Relaxed surfaces of TiS2 (C2/m)

Miller indices refer to the conventional cell with roughly a = 17.0 Å, b = 3.4 Å, c = 56.7 Å, beta = 92.2°. A slab's termination, or an adsorbate's site, needn't be the most stable one. Unless it was free, the lattice is the bulk crystal's, which may come from another functional.

A (103) slab (104 S and 52 Ti atoms), relaxed in r2SCAN+rVV10 with the first 56 atoms held:
156
Lattice="3.4112 0 0 0 78.251 0 0 0 25.7584" pbc="T T F"
Ti 0 34.488 10.452
S 1.706 47.41 10.703
Ti 1.706 49.824 10.709
S 1.706 60.758 10.692
S 0 63.628 10.681
S 1.706 66.558 10.757
S 0 69.507 10.834
S 1.706 41.835 10.86
Ti 0 54.013 10.866
S 1.706 72.456 10.904
S 1.706 0.095 11.04
S 0 58.014 10.986
S 0 75.401 10.973
S 0 3.04 11.108
S 1.706 5.984 11.176
S 0 8.929 11.244
S 1.706 11.874 11.311
S 0 14.818 11.379
S 1.706 17.763 11.447
S 0 20.708 11.515
S 1.706 23.652 11.582
S 0 38.64 11.634
S 0 26.595 11.651
S 1.706 29.535 11.726
S 1.706 55.462 11.743
S 0 32.488 11.806
S 1.706 35.506 11.835
S 0 50.116 12.349
S 0 53.351 13.409
S 1.706 67.961 13.923
S 1.706 48.005 14.015
S 0 70.978 13.952
S 1.706 73.931 14.032
S 0 64.826 14.124
S 0 76.872 14.107
S 1.706 1.563 14.176
S 0 4.508 14.244
S 1.706 7.453 14.311
S 0 10.397 14.379
S 1.706 13.342 14.447
S 0 16.287 14.515
S 1.706 19.231 14.582
S 0 22.176 14.65
S 1.706 25.121 14.718
S 0 28.065 14.786
S 0 45.452 14.772
S 1.706 31.011 14.854
S 0 33.96 14.925
Ti 0 49.453 14.892
S 1.706 61.631 14.898
S 1.706 36.909 15.002
Ti 1.706 53.642 15.049
S 0 39.839 15.077
S 1.706 42.708 15.067
S 1.706 56.057 15.055
Ti 0 68.979 15.306
S 1.706 47.187 7.37
S 0 41.903 7.907
S 0 61.648 7.86
S 1.706 64.666 7.887
S 0 67.62 7.968
S 1.706 70.561 8.044
S 1.706 58.516 8.07
S 0 73.504 8.112
S 0 1.142 8.247
S 1.706 76.448 8.18
S 1.706 4.086 8.315
S 0 7.031 8.382
S 1.706 9.976 8.45
S 0 12.92 8.518
S 1.706 15.865 8.585
S 0 18.81 8.653
S 1.706 21.754 8.72
S 1.706 39.183 8.676
S 0 24.7 8.787
S 0 55.33 8.837
S 1.706 27.649 8.858
S 0 30.604 8.94
Ti 0 47.459 8.9
S 1.706 33.55 9.025
S 0 36.429 9.01
Ti 1.706 43.2 9.021
S 0 49.849 8.993
Ti 1.706 62.654 9.244
S 0 44.797 9.323
Ti 0 59.7 9.31
Ti 0 65.601 9.317
Ti 1.706 68.551 9.4
Ti 0 71.5 9.473
Ti 1.706 74.447 9.542
Ti 0 77.392 9.61
Ti 1.706 2.087 9.678
Ti 0 5.031 9.745
Ti 1.706 7.976 9.813
Ti 1.706 56.772 9.773
Ti 0 10.92 9.881
Ti 1.706 13.863 9.949
Ti 0 40.348 9.853
Ti 0 16.806 10.016
Ti 1.706 19.749 10.084
Ti 0 22.691 10.151
Ti 1.706 25.634 10.219
Ti 0 28.577 10.29
Ti 1.706 31.522 10.38
Ti 1.706 37.413 10.407
S 1.706 52.436 10.403
S 1.706 51.031 15.355
Ti 1.706 66.054 15.351
Ti 1.706 71.945 15.379
Ti 0 74.89 15.468
Ti 1.706 77.833 15.539
Ti 0 2.524 15.607
Ti 1.706 5.467 15.675
Ti 0 8.409 15.742
Ti 1.706 11.353 15.81
Ti 0 14.296 15.878
Ti 1.706 17.24 15.945
Ti 0 63.118 15.905
Ti 0 20.184 16.013
Ti 1.706 46.695 15.986
Ti 1.706 23.129 16.081
Ti 0 26.074 16.149
Ti 1.706 29.02 16.216
Ti 0 31.967 16.285
Ti 1.706 34.916 16.359
Ti 0 37.865 16.441
Ti 0 43.767 16.449
S 0 58.67 16.435
Ti 1.706 40.813 16.515
Ti 1.706 60.267 16.737
S 0 67.038 16.748
S 1.706 69.917 16.733
S 0 53.617 16.765
S 0 72.863 16.819
S 0 48.136 16.922
Ti 0 56.008 16.858
S 1.706 75.817 16.901
S 0 0.515 16.971
S 1.706 3.461 17.039
S 0 6.406 17.106
S 1.706 64.284 17.082
S 1.706 9.351 17.173
S 0 12.295 17.241
S 1.706 15.24 17.308
S 0 18.185 17.376
S 1.706 21.129 17.444
S 0 24.074 17.511
S 1.706 27.019 17.579
S 0 29.963 17.646
S 1.706 32.906 17.715
S 1.706 44.951 17.689
S 0 35.846 17.79
S 1.706 38.8 17.871
S 0 41.819 17.898
S 0 61.563 17.852
S 1.706 56.279 18.389
